Relaxed structures from a DFT study of Y in place of Zr at the 180° domain wall on (100) in polar orthorhombic (Pca21) ZrO2

They can include metastable forms and reference structures, such as a clean host or a free molecule. Learned potentials proposed many of the starting structures, and made any amorphous part.

The defect with the wall at one place (O128YZr63, charge -1), relaxed in r2SCAN+rVV10:
192
Lattice="5.0826 5.0604 0 -5.0826 5.0604 0 -0.0706 -0.079 42.0612" pbc="T T T"
Zr 0.093 4.957 0.163
Zr 0.093 10.017 0.163
O -2.784 5.816 0.616
O 2.299 5.816 0.616
O -1.248 3.428 1.274
O -1.247 8.488 1.274
O 1.293 3.619 1.377
O 1.293 8.68 1.377
O -0.456 0.777 1.969
O -0.456 5.838 1.969
Zr -2.431 4.919 2.459
Zr 2.652 4.92 2.459
Zr 0.065 2.575 2.787
Zr 0.065 7.635 2.787
O -3.099 6.668 3.264
O 1.984 6.668 3.264
O -1.183 3.957 3.874
O 3.9 3.958 3.874
O -3.729 3.937 4.013
O 1.353 3.937 4.013
O -0.597 1.586 4.558
O -0.597 6.646 4.558
Zr -2.465 2.568 5.082
Zr -2.465 7.628 5.082
Zr 0.076 4.918 5.416
Zr 0.077 9.979 5.416
O -3.147 5.907 5.922
O 1.936 5.907 5.921
O -1.191 3.539 6.48
O -1.191 8.6 6.479
O 1.35 3.548 6.647
O 1.35 8.608 6.647
O -0.614 0.847 7.182
O -0.614 5.907 7.182
Zr -2.468 4.918 7.719
Zr 2.615 4.918 7.719
Zr 0.07 2.564 8.047
Zr 0.07 7.624 8.046
O -3.16 6.633 8.558
O 1.923 6.633 8.558
O -1.195 3.94 9.103
O 3.888 3.94 9.103
O -3.736 3.934 9.277
O 1.346 3.934 9.278
O -0.623 1.571 9.807
O -0.622 6.632 9.807
Zr -2.474 2.562 10.354
Zr -2.474 7.622 10.354
Zr 0.067 4.918 10.681
Zr 0.067 9.978 10.68
O -3.165 5.907 11.189
O 1.917 5.907 11.189
O -1.198 3.54 11.73
O -1.198 8.6 11.729
O 1.343 3.545 11.908
O 1.343 8.605 11.907
O -0.627 0.849 12.434
O -0.627 5.908 12.435
Zr -2.477 4.914 12.989
Zr 2.606 4.914 12.989
Zr 0.065 2.559 13.315
Zr 0.065 7.619 13.315
O -3.167 6.631 13.816
O 1.915 6.63 13.818
O -1.2 3.936 14.361
O 3.883 3.935 14.358
O -3.742 3.931 14.534
O 1.341 3.931 14.537
O -0.627 1.566 15.063
O -0.626 6.625 15.065
Zr -2.479 2.56 15.623
Zr -2.479 7.62 15.622
Zr 0.065 9.976 15.95
Zr 0.065 4.914 15.952
O -3.161 5.897 16.442
O 1.918 5.9 16.444
O -1.201 3.535 16.995
O -1.2 8.597 16.983
O 1.338 3.538 17.164
O 1.339 8.595 17.157
O -0.619 0.849 17.697
O -0.621 5.901 17.703
Zr -2.48 4.909 18.252
Zr 2.607 4.906 18.254
Zr 0.067 2.56 18.594
Zr 0.069 7.611 18.586
O -3.153 6.639 19.064
O 1.931 6.629 19.075
O -1.204 3.939 19.637
O 3.891 3.931 19.599
O -3.742 3.944 19.757
O 1.345 3.941 19.789
O -0.602 1.576 20.351
O -0.574 6.652 20.374
Zr -2.498 2.563 20.885
Zr -2.471 7.642 20.88
Zr -4.975 4.923 21.205
Zr 0.056 4.888 21.247
O -3.073 5.889 21.674
O 1.936 5.895 21.743
O -1.247 8.695 22.211
O -1.217 3.465 22.278
O 1.367 8.616 22.335
O 1.319 3.485 22.403
O -0.523 5.692 23.044
O -0.382 0.757 23.068
Zr -2.473 4.917 23.497
Zr 2.639 4.915 23.514
Zr 0.063 2.584 23.842
Y 0.074 7.618 23.809
O -2.714 6.795 24.243
O 2.494 6.759 24.28
O -1.271 3.857 25.013
O 1.254 4.142 24.964
O -3.785 4.181 25.027
O 3.769 3.901 25.063
O 0.299 1.729 25.734
O 0.396 6.752 25.82
Zr -2.662 2.591 26.135
Zr 2.409 2.602 26.122
Zr -0.076 4.943 26.459
Zr -0.077 9.99 26.458
O -2.04 5.894 26.928
O 3.043 5.894 26.976
O 1.189 3.539 27.566
O 1.188 8.598 27.595
O -1.359 3.574 27.71
O -1.354 8.628 27.71
O 0.569 0.843 28.28
O 0.547 5.87 28.326
Zr -2.634 4.934 28.747
Zr 2.449 4.933 28.754
Zr -0.09 2.585 29.079
Zr -0.086 7.639 29.08
O -1.964 6.659 29.62
O 3.128 6.656 29.631
O 1.18 3.946 30.185
O -3.9 3.957 30.185
O -1.363 3.958 30.344
O 3.72 3.954 30.345
O 0.587 1.594 30.898
O 0.589 6.661 30.908
Zr -2.63 2.578 31.385
Zr 2.451 2.575 31.383
Zr -0.084 4.93 31.712
Zr -0.085 9.989 31.713
O -1.946 5.918 32.266
O 3.136 5.92 32.269
O 1.178 3.558 32.806
O 1.179 8.619 32.808
O -1.363 3.551 32.972
O -1.364 8.611 32.973
O 0.596 0.857 33.526
O 0.593 5.915 33.529
Zr -2.629 4.93 34.017
Zr 2.453 4.93 34.017
Zr -0.089 2.577 34.347
Zr -0.089 7.638 34.346
O -1.947 6.647 34.898
O 3.136 6.647 34.898
O -3.907 3.946 35.434
O 1.176 3.945 35.434
O -1.366 3.957 35.596
O 3.717 3.957 35.597
O 0.588 1.589 36.162
O 0.588 6.65 36.162
Zr -2.633 2.575 36.649
Zr 2.449 2.575 36.649
Zr -0.091 4.924 36.982
Zr -0.091 9.985 36.983
O -1.959 5.909 37.523
O 3.124 5.909 37.523
O 1.174 3.558 38.067
O 1.174 8.618 38.067
O -1.373 3.534 38.202
O -1.373 8.595 38.202
O 0.544 0.825 38.818
O 0.544 5.885 38.818
Zr -2.62 4.919 39.277
Zr 2.462 4.919 39.277
Zr -0.123 2.575 39.606
Zr -0.123 7.635 39.606
O -2.096 6.715 40.112
O 2.987 6.715 40.112
O -3.849 3.877 40.702
O 1.233 3.877 40.702
O -1.309 4.065 40.804
O 3.773 4.065 40.804
O 0.236 1.68 41.464
O 0.236 6.741 41.464
Zr -2.648 2.539 41.901
Zr 2.435 2.539 41.901

The defect with the wall at one place (O128YZr63, charge -1), relaxed in r2SCAN+rVV10:
192
Lattice="5.0826 5.0604 0 -5.0826 5.0604 0 -0.0706 -0.079 42.0612" pbc="T T T"
Zr 0.092 4.954 0.162
Zr 0.092 10.014 0.163
O -2.784 5.814 0.615
O 2.299 5.814 0.615
O -1.247 3.427 1.273
O -1.247 8.487 1.273
O 1.294 3.618 1.376
O 1.294 8.678 1.376
O -0.455 0.776 1.968
O -0.455 5.837 1.968
Zr -2.43 4.919 2.458
Zr 2.653 4.919 2.458
Zr 0.066 2.574 2.787
Zr 0.066 7.635 2.787
O -3.098 6.668 3.264
O 1.985 6.668 3.264
O -1.181 3.958 3.874
O 3.902 3.958 3.874
O -3.727 3.937 4.013
O 1.355 3.937 4.013
O -0.595 1.586 4.558
O -0.595 6.646 4.558
Zr -2.462 2.57 5.082
Zr -2.462 7.63 5.082
Zr 0.08 4.919 5.415
Zr 0.08 9.98 5.415
O -3.144 5.909 5.922
O 1.939 5.909 5.922
O -1.187 3.542 6.479
O -1.187 8.602 6.479
O 1.354 3.55 6.647
O 1.354 8.61 6.647
O -0.61 0.85 7.182
O -0.61 5.91 7.182
Zr -2.464 4.921 7.719
Zr 2.619 4.921 7.719
Zr 0.075 2.567 8.047
Zr 0.075 7.627 8.047
O -3.155 6.637 8.559
O 1.928 6.637 8.559
O -1.189 3.944 9.103
O 3.893 3.944 9.102
O -3.731 3.938 9.278
O 1.352 3.938 9.278
O -0.617 1.575 9.807
O -0.617 6.635 9.807
Zr -2.467 2.567 10.355
Zr -2.467 7.628 10.355
Zr 0.074 4.923 10.681
Zr 0.074 9.983 10.681
O -3.159 5.913 11.191
O 1.924 5.913 11.19
O -1.19 3.545 11.731
O -1.19 8.606 11.729
O 1.351 3.552 11.909
O 1.351 8.612 11.908
O -0.62 0.855 12.434
O -0.62 5.915 12.435
Zr -2.469 4.921 12.99
Zr 2.615 4.921 12.99
Zr 0.074 2.565 13.316
Zr 0.074 7.625 13.316
O -3.16 6.636 13.819
O 1.923 6.636 13.82
O -1.19 3.943 14.362
O 3.893 3.942 14.358
O -3.732 3.937 14.538
O 1.351 3.936 14.54
O -0.62 1.572 15.062
O -0.619 6.632 15.064
Zr -2.468 2.568 15.626
Zr -2.468 7.628 15.625
Zr 0.075 4.923 15.954
Zr 0.075 9.985 15.951
O -3.156 5.91 16.447
O 1.924 5.912 16.449
O -1.189 3.544 16.996
O -1.189 8.607 16.983
O 1.351 3.551 17.172
O 1.351 8.609 17.165
O -0.615 0.862 17.693
O -0.618 5.915 17.697
Zr -2.468 4.92 18.258
Zr 2.619 4.919 18.259
Zr 0.077 2.567 18.595
Zr 0.079 7.621 18.587
O -3.153 6.641 19.074
O 1.931 6.635 19.083
O 3.904 3.944 19.599
O -1.188 3.951 19.637
O -3.73 3.95 19.777
O 1.36 3.942 19.805
O -0.615 1.573 20.335
O -0.593 6.643 20.349
Zr -2.479 2.573 20.893
Zr -2.455 7.649 20.889
Zr -4.979 4.936 21.213
Zr 0.072 4.906 21.248
O -3.139 5.947 21.715
O 1.912 5.935 21.757
O -1.212 8.675 22.212
O -1.174 3.462 22.279
O 1.356 3.548 22.446
O -3.681 3.602 22.366
O -0.517 0.814 23.038
O -0.633 5.778 22.978
Zr -2.454 4.911 23.509
Zr 2.659 4.911 23.537
Y 0.108 7.611 23.836
Zr 0.101 2.571 23.864
O -3.05 6.692 24.346
O 2.141 6.663 24.381
O -1.179 3.925 24.94
O 3.862 3.993 25.008
O -3.693 4.009 25.092
O 1.344 3.983 25.056
O -0.411 1.662 25.755
O -0.501 6.672 25.83
Zr -2.439 2.571 26.143
Zr -2.457 7.622 26.152
Zr -4.973 4.899 26.468
Zr 0.122 4.905 26.48
O -2.839 5.78 26.922
O 2.293 5.777 26.916
O -1.274 3.673 27.649
O 1.267 8.397 27.645
O 1.272 3.336 27.652
O -1.278 8.711 27.665
O 0.229 0.7 28.406
O 0.282 5.75 28.418
Zr -2.684 4.903 28.767
Zr 2.42 4.904 28.772
Zr -0.091 2.561 29.093
Zr -0.088 7.609 29.086
O -2.079 6.682 29.561
O 2.995 6.696 29.565
O -3.902 3.969 30.215
O 1.188 3.968 30.22
O -1.361 3.925 30.338
O 3.723 3.92 30.343
O 0.539 1.614 30.922
O 0.535 6.678 30.93
Zr -2.647 2.57 31.385
Zr 2.438 2.569 31.384
Zr -0.095 4.915 31.712
Zr -0.097 9.975 31.713
O -1.977 5.897 32.244
O 3.106 5.898 32.243
O 1.172 3.543 32.817
O 1.171 8.606 32.817
O -1.371 3.543 32.971
O -1.372 8.604 32.972
O 0.575 0.841 33.531
O 0.575 5.9 33.532
Zr -2.639 4.922 34.015
Zr 2.443 4.921 34.015
Zr -0.095 2.57 34.347
Zr -0.095 7.63 34.347
O -1.96 6.643 34.889
O 3.122 6.642 34.889
O -3.912 3.941 35.436
O 1.171 3.941 35.437
O -1.371 3.95 35.594
O 3.711 3.95 35.595
O 0.579 1.585 36.162
O 0.579 6.646 36.163
Zr -2.639 2.569 36.647
Zr 2.444 2.569 36.647
Zr -0.095 4.918 36.982
Zr -0.095 9.978 36.982
O -1.965 5.902 37.519
O 3.118 5.903 37.519
O 1.171 3.552 38.067
O 1.171 8.612 38.067
O -1.376 3.529 38.201
O -1.376 8.589 38.201
O 0.54 0.819 38.817
O 0.54 5.879 38.817
Zr -2.623 4.915 39.276
Zr 2.46 4.915 39.276
Zr -0.125 2.571 39.605
Zr -0.125 7.631 39.605
O -2.098 6.711 40.111
O 2.984 6.711 40.111
O -3.851 3.874 40.702
O 1.232 3.874 40.702
O -1.311 4.061 40.803
O 3.772 4.061 40.803
O 0.233 1.677 41.463
O 0.233 6.738 41.463
Zr -2.648 2.537 41.9
Zr 2.434 2.537 41.9

The defect with the wall at one place (O128YZr63, charge -1), relaxed in r2SCAN+rVV10:
192
Lattice="5.0826 5.0604 0 -5.0826 5.0604 0 -0.0706 -0.079 42.0612" pbc="T T T"
Zr 0.09 4.954 0.162
Zr 0.091 10.015 0.163
O -2.784 5.815 0.615
O 2.298 5.814 0.615
O -1.248 3.427 1.273
O -1.248 8.487 1.273
O 1.293 3.618 1.376
O 1.293 8.678 1.376
O -0.456 0.776 1.968
O -0.456 5.837 1.968
Zr -2.43 4.919 2.458
Zr 2.653 4.919 2.458
Zr 0.066 2.574 2.787
Zr 0.066 7.634 2.787
O -3.098 6.668 3.264
O 1.985 6.668 3.264
O -1.18 3.958 3.874
O 3.902 3.958 3.874
O -3.727 3.937 4.013
O 1.356 3.937 4.013
O -0.595 1.586 4.558
O -0.594 6.646 4.558
Zr -2.461 2.569 5.083
Zr -2.461 7.63 5.083
Zr 0.08 4.919 5.416
Zr 0.08 9.979 5.416
O -3.143 5.908 5.922
O 1.94 5.908 5.922
O -1.186 3.541 6.48
O -1.186 8.601 6.48
O 1.355 3.55 6.648
O 1.355 8.61 6.648
O -0.608 0.849 7.182
O -0.609 5.909 7.182
Zr -2.462 4.92 7.72
Zr 2.62 4.92 7.72
Zr 0.076 2.566 8.048
Zr 0.076 7.626 8.047
O -3.153 6.635 8.56
O 1.929 6.635 8.56
O -1.188 3.943 9.103
O 3.895 3.943 9.103
O -3.729 3.937 9.279
O 1.354 3.937 9.279
O -0.616 1.574 9.808
O -0.615 6.634 9.808
Zr -2.466 2.566 10.355
Zr -2.466 7.626 10.355
Zr 0.076 4.921 10.682
Zr 0.076 9.982 10.682
O -3.157 5.912 11.192
O 1.925 5.912 11.192
O -1.188 3.544 11.731
O -1.188 8.604 11.73
O 1.353 3.55 11.911
O 1.353 8.61 11.91
O -0.618 0.853 12.435
O -0.618 5.913 12.436
Zr -2.466 4.918 12.991
Zr 2.617 4.919 12.991
Zr 0.076 2.563 13.317
Zr 0.076 7.623 13.317
O -3.159 6.633 13.821
O 1.924 6.633 13.822
O -1.188 3.941 14.362
O 3.895 3.94 14.358
O -3.729 3.934 14.54
O 1.353 3.934 14.542
O -0.619 1.569 15.063
O -0.618 6.628 15.064
Zr -2.466 2.565 15.627
Zr -2.466 7.625 15.627
Zr 0.077 4.92 15.954
Zr 0.077 9.982 15.952
O -3.156 5.908 16.449
O 1.924 5.91 16.451
O -1.187 3.541 16.996
O -1.186 8.604 16.984
O 1.353 3.549 17.175
O 1.354 8.607 17.168
O -0.616 0.86 17.692
O -0.619 5.913 17.695
Zr -2.466 4.917 18.26
Zr 2.621 4.916 18.261
Zr 0.079 2.562 18.596
Zr 0.08 7.617 18.588
O -3.156 6.633 19.078
O 1.928 6.628 19.088
O -1.185 3.946 19.636
O 3.907 3.939 19.6
O -3.727 3.943 19.784
O 1.363 3.936 19.81
O -0.621 1.565 20.33
O -0.6 6.634 20.342
Zr -2.476 2.569 20.896
Zr -2.452 7.642 20.892
Zr -4.981 4.933 21.215
Zr 0.072 4.902 21.247
O -3.154 5.952 21.723
O 1.902 5.94 21.767
O -1.208 8.666 22.213
O -1.169 3.459 22.275
O -3.676 3.604 22.379
O 1.359 3.548 22.458
O -0.542 0.819 23.022
O -0.654 5.793 22.957
Zr -2.45 4.911 23.515
Zr 2.658 4.905 23.54
Y 0.113 7.604 23.839
Zr 0.098 2.558 23.866
O 2.109 6.626 24.416
O -3.091 6.658 24.373
O -1.167 3.926 24.926
O 3.874 4.006 25.008
O -3.674 3.978 25.131
O 1.354 3.951 25.087
O -0.495 1.621 25.719
O -0.615 6.612 25.759
Zr -2.426 2.569 26.157
Zr -2.448 7.629 26.161
Zr -4.979 4.901 26.492
Zr 0.1 4.908 26.495
O -3.093 5.888 27.039
O 1.99 5.878 27.022
O -1.184 3.569 27.593
O -1.187 8.614 27.614
O 1.357 3.51 27.714
O 1.355 8.569 27.713
O -0.479 0.793 28.389
O -0.462 5.837 28.418
Zr -2.457 4.933 28.783
Zr 2.624 4.928 28.782
Zr 0.115 2.58 29.105
Zr 0.113 7.64 29.106
O -2.809 6.784 29.549
O 2.276 6.782 29.544
O -1.275 3.822 30.285
O 3.807 3.827 30.289
O -3.815 4.156 30.281
O 1.268 4.153 30.282
O 0.252 1.727 31.029
O 0.259 6.792 31.037
Zr -2.673 2.588 31.404
Zr 2.41 2.591 31.407
Zr -0.093 4.933 31.722
Zr -0.092 9.991 31.724
O -2.085 5.861 32.189
O 2.996 5.86 32.191
O 1.179 3.52 32.848
O 1.181 8.581 32.849
O -1.363 3.566 32.968
O -1.363 8.627 32.97
O 0.534 0.816 33.554
O 0.532 5.874 33.556
Zr -2.648 4.92 34.017
Zr 2.434 4.921 34.018
Zr -0.101 2.575 34.348
Zr -0.1 7.635 34.349
O -1.984 6.656 34.869
O 3.099 6.656 34.869
O -3.914 3.947 35.447
O 1.168 3.946 35.447
O -1.375 3.95 35.594
O 3.708 3.95 35.595
O 0.565 1.592 36.167
O 0.565 6.653 36.168
Zr -2.644 2.571 36.647
Zr 2.438 2.571 36.646
Zr -0.098 4.918 36.983
Zr -0.098 9.978 36.983
O -1.974 5.901 37.512
O 3.108 5.901 37.513
O 1.169 3.55 38.07
O 1.169 8.611 38.071
O -1.379 3.53 38.2
O -1.379 8.59 38.2
O 0.534 0.818 38.818
O 0.534 5.878 38.818
Zr -2.626 4.916 39.275
Zr 2.457 4.916 39.275
Zr -0.127 2.571 39.606
Zr -0.127 7.632 39.606
O -2.102 6.712 40.109
O 2.98 6.712 40.109
O -3.852 3.874 40.703
O 1.23 3.875 40.703
O -1.313 4.062 40.803
O 3.77 4.062 40.803
O 0.23 1.678 41.464
O 0.23 6.738 41.464
Zr -2.649 2.537 41.9
Zr 2.434 2.537 41.9
